Relaxed point defects in NaTe (Pbcn)

Each is one defect in a periodic cell, named by the atoms that it adds and removes. Nearby atoms may have rearranged, and its site needn't be the most stable one. Unless it was free, the lattice is the bulk crystal's, which may come from another functional.

One interstitial Te atom (Na48Te49, charge +1, atomic moments summing to 0.6 μB), loosely relaxed in r2SCAN+rVV10:
97
Lattice="0 9.8836 -9.0881 0 9.8836 9.0881 15.8591 0 0" pbc="T T T"
Te 13.696 11.169 -7.276
Na 10.929 9.679 -7.118
Na 1.791 8.223 -6.932
Na 14.069 8.112 -6.751
Te 7.975 10.604 -6.794
Na 5.003 9.67 -6.426
Te 2.116 11.288 -6.25
Na 8.45 8.11 -5.083
Na 15.239 12.961 -5.109
Te 11.949 12.409 -4.665
Te 11.847 7.46 -4.635
Te 0.072 9.874 -4.555
Te 7.98 4.924 -4.505
Te 3.925 7.315 -4.461
Te 4.14 12.085 -4.369
Na 0.379 6.722 -4.094
Na 7.536 11.676 -3.986
Te 10.118 3.54 -2.806
Te 10.032 13.434 -2.783
Na 12.855 5.11 -2.673
Te 13.712 8.483 -2.741
Na 10.932 10.05 -2.548
Na 12.854 14.912 -2.534
Te 15.816 4.231 -2.432
Na 3.046 4.972 -2.373
Te 0.139 14.129 -2.38
Na 6.154 6.643 -2.343
Te 7.93 9.159 -2.262
Na 1.849 11.569 -2.342
Na 6.166 16.485 -2.292
Na 9.748 6.631 -2.199
Na 14.112 11.56 -2.242
Na 9.736 16.505 -2.222
Te 6.008 3.532 -2.027
Na 4.941 9.98 -1.992
Te 2.118 8.449 -1.863
Te 5.803 13.424 -1.754
Na 2.998 15.031 -1.448
Na 15.436 6.677 -0.588
Na 8.379 11.676 -0.57
Na 15.382 16.62 -0.586
Na 8.403 1.773 -0.532
Te 11.981 7.334 -0.157
Te 11.875 12.316 -0.176
Te 11.974 17.225 -0.16
Te 4.451 2.131 -0.095
Te 11.9 2.429 -0.081
Te 0.013 9.831 -0.073
Te 15.838 0.016 -0.012
Te 8.02 4.966 -0.025
Te 3.982 7.389 -0.01
Te 7.97 14.826 0.005
Te 3.922 12.341 0.141
Te 4.085 17.462 0.14
Na 15.697 3.194 0.383
Na 0.461 12.97 0.492
Na 7.478 18.015 0.541
Na 7.484 8.084 0.56
Te 2.737 4.158 0.858
Te 10.012 6.327 1.718
Te 13.773 11.254 1.682
Te 10.036 16.198 1.707
Na 10.969 9.715 1.913
Na 12.856 14.66 1.944
Na 12.751 4.855 2.082
Na 1.848 8.108 2.197
Te 7.968 10.589 2.243
Na 6.175 13.111 2.19
Te 0.052 15.506 2.166
Na 6.08 3.339 2.272
Na 9.719 3.25 2.344
Te 15.832 5.634 2.305
Na 14.071 8.225 2.312
Na 9.761 13.129 2.276
Na 4.975 9.759 2.556
Na 3.055 14.693 2.573
Te 5.856 6.394 2.849
Te 2.103 11.215 2.755
Te 5.888 16.178 2.787
Na 2.606 4.685 3.939
Na 15.367 13.016 3.896
Na 8.46 8.099 3.987
Te 11.951 12.356 4.351
Te 11.883 7.416 4.452
Te 0.047 9.902 4.515
Te 7.897 4.987 4.551
Te 4.003 12.29 4.6
Te 3.929 7.406 4.706
Na 0.337 6.859 5.139
Na 7.718 11.619 5.057
Te 13.73 8.502 6.334
Na 4.938 9.858 6.593
Na 10.973 10.014 6.589
Na 14.028 11.58 6.743
Te 7.968 9.16 6.811
Na 1.792 11.595 6.819
Te 2.142 8.524 7.349

One interstitial Te atom (Na48Te49, charge +3, atomic moments summing to 0.6 μB), loosely relaxed in r2SCAN+rVV10:
97
Lattice="0 9.8836 -9.0881 0 9.8836 9.0881 15.8591 0 0" pbc="T T T"
Te 13.48 11.141 -7.29
Na 10.751 9.6 -7.226
Na 1.713 8.22 -6.794
Te 7.852 10.574 -6.811
Na 4.878 9.754 -6.657
Na 13.968 8.095 -6.615
Te 2.089 11.294 -6.019
Na 8.304 8.099 -5.041
Na 15.165 12.93 -5.036
Te 11.91 12.378 -4.676
Te 11.766 7.35 -4.551
Te 7.936 4.937 -4.536
Te 3.939 7.497 -4.455
Te 15.685 9.831 -4.456
Na 7.524 11.619 -3.983
Te 4.27 12.402 -4.033
Na 0.348 6.759 -3.907
Na 3.112 4.81 -3.264
Te 9.996 3.55 -2.806
Te 9.994 13.459 -2.83
Te 13.646 8.461 -2.745
Na 10.879 10.057 -2.614
Na 12.788 4.995 -2.497
Na 12.81 14.903 -2.52
Na 6.1 6.68 -2.311
Na 1.759 11.521 -2.311
Te 0.007 14.078 -2.301
Na 6.165 16.437 -2.333
Te 7.948 9.161 -2.226
Na 9.736 16.545 -2.236
Te 0.094 4.169 -2.118
Na 9.689 6.62 -2.124
Na 14.023 11.556 -2.126
Te 5.866 3.591 -1.852
Na 4.971 10 -1.891
Na 2.987 14.92 -1.788
Te 2.085 8.448 -1.703
Te 5.774 13.337 -1.739
Na 8.339 1.754 -0.544
Na 15.175 6.741 -0.508
Na 8.443 11.663 -0.529
Na 15.308 16.449 -0.486
Te 11.729 2.365 -0.12
Na 2.414 5.14 -0.075
Te 11.818 12.322 -0.078
Te 11.98 17.178 -0.09
Te 4.055 2.442 0.006
Te 7.855 4.908 0.014
Te 11.935 7.234 -0.017
Te 15.805 9.825 0.033
Te 15.747 19.698 -0.014
Te 4.087 7.597 0.144
Te 8.094 14.902 0.073
Te 3.866 12.344 0.196
Te 3.952 17.348 0.156
Na 7.368 17.999 0.533
Na 7.518 8.068 0.581
Na 0.314 13.009 0.564
Te 0.695 2.638 0.887
Te 10.02 16.147 1.742
Te 13.679 11.247 1.781
Na 12.797 4.695 1.94
Te 9.996 6.235 1.854
Na 10.905 9.662 1.902
Na 12.852 14.618 2.075
Na 3.06 14.782 2.124
Te 0.178 5.475 2.214
Na 6.176 13.134 2.205
Na 6.094 3.261 2.276
Na 1.858 8.169 2.266
Na 14.003 8.191 2.347
Te 7.946 10.578 2.273
Na 9.664 3.175 2.35
Na 9.741 13.058 2.399
Te 0.014 15.497 2.376
Na 4.946 9.751 2.48
Te 2.042 11.214 2.682
Te 5.731 6.324 2.84
Te 5.821 16.23 2.781
Na 2.937 4.728 3.487
Na 8.346 8.104 4.004
Na 15.398 12.958 4.045
Te 11.838 7.359 4.425
Te 7.915 4.957 4.535
Te 15.785 9.79 4.544
Te 4.009 12.138 4.507
Te 11.975 12.418 4.458
Te 3.878 7.411 4.766
Na 7.514 11.632 5.082
Na 0.408 6.718 5.157
Te 13.701 8.448 6.298
Na 10.877 10.049 6.397
Na 1.841 11.495 6.684
Te 7.918 9.145 6.826
Na 4.916 9.903 6.92
Na 14.002 11.53 6.912
Te 2.035 8.478 7.403

Na in place of one Te atom (Na49Te47, charge +1), relaxed in r2SCAN+rVV10:
96
Lattice="0 9.8836 -9.0881 0 9.8836 9.0881 15.8591 0 0" pbc="T T T"
Te 13.755 11.278 -7.356
Na 10.92 9.764 -7.201
Na 14.07 8.224 -6.787
Na 1.845 8.286 -6.815
Te 7.798 10.585 -6.838
Te 2.493 11.41 -6.467
Na 5.292 9.584 -5.351
Na 8.533 8.082 -5.134
Na 15.339 13.046 -5.096
Te 11.868 7.5 -4.676
Te 11.917 12.431 -4.7
Te 7.94 4.98 -4.57
Te 15.826 9.889 -4.579
Te 3.82 7.184 -4.31
Te 4.176 12.344 -4.312
Na 0.484 6.709 -4.014
Na 7.561 11.779 -3.981
Te 13.822 8.604 -2.905
Te 9.997 3.611 -2.781
Te 10.029 13.519 -2.827
Na 10.927 10.045 -2.611
Na 12.848 15.034 -2.636
Na 12.831 5.104 -2.543
Te 7.854 9.165 -2.359
Na 1.797 11.614 -2.386
Na 6.207 16.454 -2.379
Na 6.135 6.384 -2.333
Te 0.035 14.182 -2.294
Te 0.021 4.251 -2.239
Na 9.693 6.658 -2.173
Na 14.066 11.665 -2.194
Na 9.745 16.588 -2.226
Na 3.046 5.055 -2.011
Na 3.048 14.984 -1.908
Te 2.119 8.553 -1.792
Na 4.963 10.095 -1.665
Te 5.856 13.433 -1.659
Te 5.462 3.214 -1.191
Na 8.345 1.732 -0.567
Na 8.445 11.671 -0.558
Na 15.417 16.702 -0.564
Na 15.413 6.779 -0.534
Te 11.979 17.31 -0.167
Te 11.825 2.434 -0.099
Te 11.955 7.417 -0.147
Te 11.817 12.351 -0.124
Te 0.088 0.073 -0.021
Te 7.713 4.783 -0.019
Te 15.826 9.931 0.005
Te 7.985 14.867 0.006
Te 3.994 7.486 0.07
Te 4.069 17.348 0.139
Te 3.877 12.463 0.212
Na 4.469 0.667 0.354
Na 7.496 8.069 0.498
Na 0.433 13.076 0.53
Na 7.368 17.981 0.529
Na 0.381 3.184 0.6
Te 10.024 6.356 1.661
Te 13.702 11.31 1.745
Te 10.072 16.256 1.693
Na 12.854 14.738 1.935
Na 12.8 4.816 1.978
Na 10.907 9.756 1.978
Na 6.009 3.212 2.215
Na 1.779 8.2 2.183
Na 4.874 9.81 2.246
Na 6.169 13.199 2.196
Te -0.001 15.583 2.245
Na 9.658 3.258 2.281
Te 15.822 5.686 2.301
Na 14.032 8.223 2.308
Te 7.878 10.621 2.277
Na 9.716 13.15 2.349
Na 2.993 14.73 2.525
Te 5.79 6.244 2.666
Te 2.108 11.318 2.746
Te 5.794 16.232 2.829
Na 2.846 4.781 3.029
Na 8.38 8.112 3.944
Na 15.34 13.09 3.982
Te 7.93 4.989 4.444
Te 11.795 7.498 4.371
Te 11.948 12.485 4.423
Te 15.787 9.895 4.518
Te 3.944 7.307 4.598
Te 3.983 12.388 4.619
Na 0.472 6.832 5.113
Na 7.394 11.853 5.188
Na 4.985 9.808 6.075
Te 13.716 8.532 6.244
Na 10.9 10.109 6.411
Na 1.669 11.587 6.518
Te 7.909 9.181 6.773
Na 14.044 11.598 6.914
Te 2.261 8.619 7.32

Na in place of one Te atom (Na49Te47, charge +3), relaxed in r2SCAN+rVV10:
96
Lattice="0 9.8836 -9.0881 0 9.8836 9.0881 15.8591 0 0" pbc="T T T"
Te 13.831 11.396 -7.546
Na 10.947 9.794 -7.235
Na 1.798 8.269 -6.964
Na 14.067 8.291 -6.892
Te 7.939 10.563 -6.905
Na 4.93 9.745 -6.526
Te 2.091 11.402 -6.249
Na 8.399 8.101 -5.17
Na 15.247 12.747 -5.064
Te 11.951 12.407 -4.847
Te 11.783 7.662 -4.676
Te 3.9 7.338 -4.554
Te 15.813 9.795 -4.514
Te 4.084 12.362 -4.422
Na 0.503 6.676 -4.127
Na 7.46 11.655 -4.081
Na 12.81 14.998 -3.09
Te 10.047 3.555 -2.861
Te 10.047 13.442 -2.927
Te 13.698 8.541 -2.801
Na 10.815 10.128 -2.775
Na 6.132 6.624 -2.477
Na 6.136 16.544 -2.453
Na 1.802 11.563 -2.442
Te 15.769 14.159 -2.394
Te 15.848 4.247 -2.269
Te 7.887 9.161 -2.342
Na 9.719 16.508 -2.279
Na 3.066 5.021 -2.233
Na 9.717 6.666 -2.238
Na 14.013 11.543 -2.234
Na 12.793 4.936 -2.149
Na 3.065 14.905 -2.086
Na 4.917 10.039 -1.979
Te 2.106 8.472 -1.917
Te 5.869 3.559 -1.763
Te 5.867 13.478 -1.819
Na 15.436 6.851 -0.809
Na 15.64 16.741 -0.675
Na 8.402 1.777 -0.623
Na 8.313 11.664 -0.631
Te 11.796 2.423 -0.267
Te 11.669 12.212 -0.345
Te 12.027 17.248 -0.288
Te 7.943 4.973 -0.059
Te 12.04 7.278 -0.084
Te 0.021 9.873 -0.095
Te 8.021 14.842 -0.074
Te 3.883 7.264 -0.047
Te 3.945 12.44 0.044
Te 4.051 17.307 0.034
Te 3.948 2.528 0.12
Na 13.559 14.503 0.115
Na 0.703 2.928 0.356
Na 7.36 8.149 0.477
Na 0.723 12.987 0.453
Na 7.509 17.955 0.462
Te 13.727 11.439 1.53
Te 10.146 16.191 1.627
Te 10.011 6.339 1.726
Na 10.884 9.762 1.835
Na 12.568 4.668 1.866
Na 2.064 8.512 2.05
Na 6.225 3.206 2.128
Na 6.176 13.144 2.122
Te 15.742 15.509 2.15
Na 13.983 8.522 2.239
Te 7.931 10.611 2.208
Na 9.752 13.129 2.233
Na 9.628 3.233 2.264
Na 3.051 14.77 2.424
Na 3.304 4.668 2.45
Te 5.875 6.312 2.67
Te 5.881 16.202 2.709
Te 2.221 11.414 2.809
Na 5.087 9.766 3.021
Na 12.75 14.983 3.215
Na 8.457 8.133 3.918
Na 15.453 12.972 3.921
Te 11.936 7.484 4.272
Te 7.893 4.969 4.413
Te 0.069 9.856 4.441
Te 11.921 12.297 4.377
Te 7.938 14.849 4.437
Te 3.834 7.218 4.49
Te 4.128 12.42 4.673
Na 7.566 11.699 5.036
Na 0.598 6.852 5.15
Te 13.814 8.487 6.181
Na 10.957 9.974 6.497
Na 1.849 11.576 6.593
Te 7.935 9.165 6.72
Na 14.084 11.536 6.801
Te 2.251 8.538 7.227
Na 5.039 10.127 7.31
Te 0.111 9.865 8.909

Na in place of one Te atom (Na49Te47, charge -1), loosely relaxed in r2SCAN+rVV10:
96
Lattice="0 9.8836 -9.0881 0 9.8836 9.0881 15.8591 0 0" pbc="T T T"
Na 10.997 9.749 -7.122
Te 13.87 11.211 -7.115
Na 1.743 8.081 -6.831
Te 8.029 10.583 -6.808
Na 14.067 8.159 -6.688
Na 2.187 11.304 -6.745
Na 5.212 9.571 -6.086
Na 8.51 8.033 -5.076
Na 15.15 13.155 -4.983
Te 0.157 10.096 -4.885
Te 11.79 7.429 -4.669
Te 4.175 12.157 -4.636
Te 11.946 12.423 -4.643
Te 8.01 4.815 -4.374
Te 3.845 7.281 -4.407
Te 7.922 14.763 -4.38
Na 0.298 6.896 -4.009
Na 7.386 11.675 -4.033
Te 10.06 3.554 -2.72
Na 10.925 10.04 -2.652
Na 1.861 11.652 -2.664
Te 10.016 13.424 -2.73
Na 12.841 5.092 -2.646
Te 13.619 8.402 -2.608
Te 15.829 4.278 -2.394
Na 12.814 14.937 -2.442
Na 6.1 6.686 -2.325
Te 7.897 9.182 -2.29
Na 6.095 16.6 -2.283
Na 14.147 11.448 -2.222
Te 15.853 14.147 -2.237
Na 9.703 6.633 -2.088
Na 9.683 16.486 -2.08
Na 2.98 5.088 -2.035
Na 4.876 10.129 -2.045
Te 5.877 3.634 -1.893
Te 5.817 13.53 -1.855
Na 2.985 15.04 -1.818
Te 2.098 8.562 -1.747
Na 15.419 6.743 -0.561
Na 8.354 11.671 -0.559
Na 8.43 1.837 -0.522
Na 15.386 16.674 -0.536
Te 12.092 7.379 -0.328
Te 11.864 12.244 -0.072
Te 12.018 17.28 -0.134
Te 0.187 0.043 0.036
Te 11.932 2.371 -0.02
Te 3.835 2.649 -0.047
Te 0.05 9.866 0.033
Te 3.873 12.439 0.036
Te 7.755 14.771 -0.026
Te 7.999 5.007 0.14
Te 4.022 7.484 0.119
Te 4.058 17.41 0.247
Na 15.85 3.237 0.363
Na 0.495 12.983 0.517
Na 7.447 8.1 0.559
Na 7.525 17.946 0.599
Te 10.002 6.367 1.826
Na 10.88 9.623 1.775
Te 10.117 16.261 1.803
Na 12.761 4.843 1.854
Te 13.705 11.203 1.855
Na 12.825 14.649 1.936
Na 6.093 3.183 2.132
Na 1.795 8.159 2.211
Na 6.091 13.105 2.167
Te 0.035 5.57 2.269
Na 14.025 8.122 2.336
Te 7.92 10.587 2.264
Na 9.704 13.167 2.299
Te 15.833 15.493 2.252
Na 9.724 3.305 2.403
Na 4.93 9.675 2.579
Na 2.992 14.643 2.6
Na 3.103 4.836 2.683
Te 2.144 11.24 2.736
Te 5.841 6.314 2.832
Te 5.792 16.183 2.795
Na 15.341 13.022 3.947
Na 8.418 8.045 4.018
Te 0.06 9.912 4.446
Te 11.916 12.376 4.406
Te 11.806 7.378 4.504
Te 4.039 12.289 4.621
Te 3.905 7.377 4.674
Na 0.479 6.746 5.11
Na 7.457 11.594 5.074
Te 13.759 8.465 6.295
Na 10.969 10.005 6.585
Na 1.785 11.617 6.688
Na 14.06 11.536 6.846
Te 7.935 9.186 6.852
Na 4.929 10.129 7.176
Te 2.166 8.538 7.364

Te in place of one Na atom (Na47Te49, charge +1), loosely relaxed in r2SCAN+rVV10:
96
Lattice="0 9.8836 -9.0881 0 9.8836 9.0881 15.8591 0 0" pbc="T T T"
Te 15.851 9.913 -9.043
Te 13.703 11.195 -7.202
Na 10.887 9.718 -7.114
Na 1.77 8.277 -6.889
Na 14.065 8.145 -6.778
Te 7.923 10.642 -6.748
Na 4.97 9.75 -6.406
Te 2.202 11.492 -6.306
Na 8.393 8.143 -5.054
Na 15.415 13.017 -5.027
Te 11.839 7.52 -4.637
Te 11.956 12.433 -4.632
Te 7.995 4.976 -4.505
Te 15.798 9.885 -4.488
Te 3.929 7.368 -4.418
Te 4.052 12.319 -4.318
Na 0.455 6.75 -4.03
Na 7.481 11.734 -3.938
Te 13.777 8.566 -2.821
Te 10.016 13.463 -2.782
Te 10.089 3.589 -2.74
Na 12.856 5.11 -2.694
Na 10.897 10.097 -2.575
Na 3.019 4.904 -2.484
Na 12.854 14.949 -2.503
Te 15.818 4.246 -2.374
Na 6.154 6.65 -2.333
Na 1.762 11.53 -2.287
Na 6.182 16.494 -2.282
Na 9.751 6.675 -2.157
Te 7.872 9.18 -2.214
Na 4.857 10.019 -2.186
Na 14.064 11.619 -2.155
Te 0.021 14.111 -2.239
Na 9.734 16.525 -2.171
Na 3.062 14.907 -2.077
Te 5.959 3.589 -1.943
Te 2.076 8.327 -1.708
Te 5.844 13.419 -1.661
Na 8.321 1.807 -0.492
Na 15.328 6.7 -0.545
Na 8.383 11.699 -0.527
Na 15.439 16.61 -0.535
Te 11.972 7.375 -0.053
Te 11.81 12.339 -0.145
Te 11.968 17.269 -0.121
Te 4.342 2.235 -0.028
Te 11.911 2.433 -0.028
Te 7.963 4.965 -0.033
Te 15.835 9.846 0.039
Te 3.752 6.953 0.113
Te 7.945 14.859 0.057
Te 4.014 17.348 0.138
Te 3.921 12.308 0.172
Na 15.621 3.213 0.407
Na 7.57 8.113 0.614
Na 0.488 13.03 0.563
Na 7.405 18.041 0.579
Te 2.532 4.312 1.232
Te 13.742 11.313 1.698
Te 10.012 6.328 1.762
Te 10.036 16.254 1.755
Na 12.863 14.688 1.895
Na 10.972 9.772 2.018
Na 12.729 4.82 2.138
Na 6.154 13.135 2.228
Na 1.849 8.11 2.345
Te 7.973 10.629 2.294
Na 9.742 13.177 2.333
Na 3.052 14.77 2.343
Te 0.018 15.539 2.272
Na 9.706 3.247 2.37
Na 6.009 3.386 2.351
Te 15.769 5.668 2.351
Na 14.054 8.283 2.356
Te 5.861 6.454 2.839
Na 5.012 9.794 2.78
Te 2.09 11.216 2.751
Te 5.871 16.211 2.822
Na 15.382 13.002 3.941
Na 8.46 8.154 4.044
Te 11.93 12.392 4.427
Te 7.911 5.049 4.513
Te 11.889 7.438 4.474
Te 0.001 9.848 4.569
Te 3.967 12.322 4.592
Te 3.952 7.411 4.738
Na 7.711 11.685 5.109
Na 0.535 6.717 5.162
Te 13.764 8.486 6.346
Na 4.919 9.875 6.693
Na 10.982 10.026 6.668
Na 1.773 11.574 6.836
Na 14.031 11.575 6.787
Te 7.965 9.191 6.856
Te 2.113 8.504 7.385

Te in place of one Na atom (Na47Te49, charge +3), relaxed in r2SCAN+rVV10:
96
Lattice="0 9.8836 -9.0881 0 9.8836 9.0881 15.8591 0 0" pbc="T T T"
Te 13.794 11.458 -7.46
Na 10.87 9.752 -7.19
Na 1.801 8.186 -6.832
Te 7.902 10.608 -6.829
Na 14.064 8.227 -6.687
Na 4.958 9.709 -6.395
Te 2.109 11.287 -6.127
Na 8.4 8.108 -5.082
Na 15.281 13 -4.972
Te 11.998 12.421 -4.732
Te 11.822 7.446 -4.645
Te 7.89 4.955 -4.532
Te 15.747 9.873 -4.487
Te 3.911 7.371 -4.409
Te 4.063 12.485 -4.288
Na 0.517 6.777 -3.955
Na 7.497 11.661 -3.995
Te 10.066 13.422 -2.877
Te 10.012 3.558 -2.765
Te 13.71 8.48 -2.794
Na 10.915 10.08 -2.58
Na 12.759 5.08 -2.525
Na 12.847 14.942 -2.494
Na 6.167 16.495 -2.376
Na 6.161 6.66 -2.348
Te 7.941 9.185 -2.277
Na 1.785 11.548 -2.307
Te 0.009 14.117 -2.25
Na 9.698 6.648 -2.192
Na 9.739 16.533 -2.243
Te 15.839 4.135 -2.109
Na 3.058 5.136 -2.072
Na 14.062 11.576 -2.125
Na 4.95 10.027 -1.861
Na 3.014 14.934 -1.89
Te 5.802 13.4 -1.82
Te 5.777 3.563 -1.719
Te 2.104 8.458 -1.721
Na 8.33 1.779 -0.568
Na 15.322 6.79 -0.564
Na 8.402 11.7 -0.571
Na 15.304 16.494 -0.483
Te 11.823 2.502 -0.182
Te 11.963 7.335 -0.107
Te 11.829 12.361 -0.107
Te 11.977 17.291 -0.123
Te 7.879 4.951 0.015
Te 15.822 9.862 0.017
Te 8.033 14.89 -0.023
Te 4.025 7.412 0.097
Te 3.918 12.398 0.123
Te 4.041 17.345 0.144
Te 3.913 2.501 0.16
Na 7.482 8.13 0.531
Na 7.404 18.026 0.51
Te 0.649 2.916 0.637
Na 0.452 13.043 0.578
Te 10.008 6.313 1.717
Te 13.707 11.294 1.739
Te 10.01 16.218 1.677
Na 10.9 9.726 1.855
Na 12.781 4.846 2.04
Na 6.17 13.153 2.145
Na 12.836 14.705 2.05
Te 0.108 5.463 2.158
Na 1.849 8.23 2.155
Te 7.938 10.62 2.241
Na 6.176 3.27 2.278
Na 9.701 3.251 2.328
Na 14.009 8.248 2.297
Na 9.715 13.14 2.353
Te 15.848 15.533 2.378
Na 4.936 9.769 2.502
Na 3.031 14.702 2.502
Na 3.159 4.846 2.589
Te 2.118 11.278 2.74
Te 5.872 6.357 2.796
Te 5.847 16.214 2.822
Na 8.401 8.138 3.962
Na 15.37 12.95 3.971
Te 11.882 7.368 4.403
Te 11.952 12.441 4.443
Te 7.978 4.955 4.525
Te 0.011 9.788 4.488
Te 3.932 7.403 4.614
Te 4.003 12.344 4.595
Na 7.477 11.681 5.048
Na 0.576 6.674 5.112
Te 13.775 8.415 6.245
Na 10.92 10.013 6.363
Na 1.814 11.514 6.555
Te 7.946 9.179 6.782
Na 13.984 11.465 6.82
Na 4.973 10.031 6.912
Te 2.181 8.498 7.346
Te 0.125 9.802 8.931

Te in place of one Na atom (Na47Te49, charge -1), loosely relaxed in r2SCAN+rVV10:
96
Lattice="0 9.8836 -9.0881 0 9.8836 9.0881 15.8591 0 0" pbc="T T T"
Te 13.739 11.22 -7.323
Na 10.92 9.736 -7.065
Na 1.84 8.117 -6.879
Te 7.892 10.618 -6.817
Na 14.114 8.172 -6.721
Na 4.944 9.676 -6.478
Te 2.176 11.175 -6.255
Na 8.448 8.115 -5.11
Na 15.552 12.951 -5.106
Te 11.903 12.36 -4.717
Te 11.906 7.445 -4.626
Te 7.947 4.941 -4.537
Te 0.128 9.815 -4.535
Te 3.931 7.336 -4.434
Te 4.044 12.206 -4.399
Na 7.455 11.72 -4.013
Na 0.545 6.654 -3.941
Te 10.074 3.523 -2.801
Te 10.034 13.424 -2.813
Te 13.791 8.431 -2.716
Na 12.909 14.912 -2.743
Na 12.865 5.078 -2.576
Na 10.979 10.005 -2.586
Na 6.138 6.663 -2.373
Te 7.985 9.191 -2.317
Na 1.839 11.547 -2.301
Te 0.052 14.073 -2.278
Na 6.19 16.52 -2.283
Te 15.844 4.192 -2.204
Na 9.714 6.599 -2.226
Na 14.118 11.526 -2.236
Na 9.763 16.489 -2.233
Na 3.07 14.912 -2.097
Na 5.002 10.103 -2.025
Te 5.819 3.541 -1.813
Te 2.207 8.492 -1.715
Te 5.86 13.447 -1.713
Na 2.892 5.089 -1.226
Na 8.448 11.686 -0.583
Na 8.353 1.794 -0.549
Na 15.375 16.552 -0.547
Na 15.439 6.617 -0.317
Te 11.813 12.374 -0.256
Te 11.895 7.4 -0.175
Te 12.006 17.247 -0.164
Te 11.816 2.267 -0.147
Te 4.002 2.269 -0.032
Te 7.839 4.926 -0.025
Te 0.074 9.825 -0.018
Te 7.957 14.858 0.016
Te 0.024 19.687 0.013
Te 4.262 7.704 0.073
Te 3.925 12.417 0.149
Te 4.038 17.255 0.118
Na 7.527 8.142 0.511
Na 0.52 13.032 0.549
Na 7.449 18.019 0.547
Na 0.494 2.971 0.561
Na 12.462 4.583 1.745
Te 9.958 6.381 1.725
Te 13.745 11.408 1.652
Te 10.078 16.258 1.716
Te 1.748 5.316 1.893
Na 10.947 9.78 1.887
Na 12.874 14.69 1.943
Na 5.845 3.3 2.207
Na 1.956 8.284 2.24
Na 6.185 13.143 2.191
Na 13.966 8.482 2.319
Te 7.984 10.633 2.254
Na 9.743 13.181 2.316
Te 0.021 15.504 2.302
Na 9.548 3.29 2.398
Na 4.987 9.805 2.543
Na 3.053 14.694 2.576
Te 14.983 5.738 2.7
Te 2.135 11.292 2.766
Te 5.882 16.216 2.821
Te 5.738 6.354 2.85
Na 8.393 8.126 3.993
Na 15.369 13.013 4.022
Te 11.842 7.49 4.407
Te 11.976 12.391 4.37
Te 7.8 5.035 4.503
Te 0.057 9.856 4.56
Te 4.063 12.319 4.584
Te 4.003 7.517 4.775
Na 0.703 6.7 5.078
Na 7.545 11.672 5.095
Te 13.775 8.464 6.272
Na 10.976 10.008 6.512
Na 1.845 11.579 6.688
Te 7.987 9.173 6.823
Na 4.941 9.933 6.896
Na 14.105 11.526 6.898
Te 2.126 8.443 7.4

Te in place of one Na atom (Na47Te49, charge -3), relaxed in r2SCAN+rVV10:
96
Lattice="0 9.8836 -9.0881 0 9.8836 9.0881 15.8591 0 0" pbc="T T T"
Na 10.93 9.72 -7.309
Te 13.802 11.06 -7.218
Na 1.744 8.194 -6.89
Na 13.923 7.944 -6.817
Te 7.933 10.589 -6.804
Te 2.166 11.308 -6.613
Na 4.926 9.705 -6.467
Na 8.419 8.073 -5.089
Na 15.534 13.058 -5.069
Te 15.493 9.985 -4.976
Te 12.031 12.389 -4.67
Te 11.773 7.428 -4.586
Te 3.849 12.33 -4.589
Te 7.7 14.782 -4.436
Te 3.75 7.461 -4.294
Na 0.237 6.83 -4.057
Na 7.502 11.688 -3.973
Te 10.036 3.565 -2.846
Na 10.881 10.049 -2.68
Te 10.156 13.334 -2.655
Na 12.861 14.991 -2.699
Te 13.604 8.465 -2.63
Na 12.81 5.029 -2.534
Na 6.105 6.668 -2.407
Na 6.057 16.608 -2.351
Te 0.013 4.281 -2.288
Te 7.863 9.194 -2.266
Te 1.52 11.256 -2.294
Te 0.005 14.23 -2.256
Na 14.132 11.539 -2.238
Na 9.67 16.428 -2.222
Na 9.703 6.63 -2.131
Na 3.05 5.128 -1.895
Te 1.892 8.476 -1.942
Te 5.883 13.533 -1.876
Te 5.892 3.618 -1.844
Na 4.677 10.165 -1.806
Na 3.043 14.902 -1.848
Na 15.514 16.678 -0.558
Na 8.462 1.867 -0.524
Na 15.321 6.772 -0.525
Na 8.284 11.687 -0.503
Te 11.637 12.245 -0.361
Te 12.059 7.313 -0.238
Te 11.97 17.129 -0.151
Te 11.736 2.351 -0.142
Te 7.981 14.828 -0.025
Te 8.006 5.003 0.092
Te 3.96 2.631 0.17
Te 15.522 9.95 0.232
Te 4.072 17.372 0.19
Te 4.189 7.479 0.274
Te 4.186 12.575 0.342
Na 0.326 3.167 0.527
Na 7.469 8.112 0.547
Na 0.876 12.919 0.455
Na 7.433 17.92 0.59
Na 13.011 14.446 1.461
Na 10.892 9.56 1.72
Na 12.792 4.701 1.799
Te 10.087 16.101 1.805
Te 9.985 6.282 1.882
Te 13.606 11.205 1.945
Na 1.787 8.295 2.083
Na 6.191 3.306 2.227
Te 0.051 15.442 2.214
Te 15.823 5.664 2.276
Te 7.989 10.577 2.333
Na 9.869 13.038 2.352
Na 6.313 13.309 2.353
Na 9.713 3.259 2.485
Na 2.976 4.855 2.451
Na 4.93 9.883 2.462
Te 5.679 6.387 2.559
Na 14.042 8.183 2.557
Na 3.112 14.71 2.706
Te 2.149 11.31 2.926
Te 5.784 16.376 2.865
Na 8.288 8.007 4.026
Na 15.364 12.98 3.98
Te 11.789 7.457 4.53
Te 12.047 12.346 4.485
Te 8.078 14.82 4.543
Te 3.884 7.418 4.594
Te 0.135 9.893 4.631
Te 4.126 12.359 4.8
Na 0.632 6.8 5.07
Na 7.473 11.667 5.136
Te 13.756 8.469 6.381
Na 10.974 10.02 6.566
Na 1.836 11.618 6.787
Te 7.948 9.185 6.873
Na 14.057 11.57 6.952
Te 2.224 8.54 7.282
Na 4.977 10.148 7.307
Te 0.026 9.869 9.02
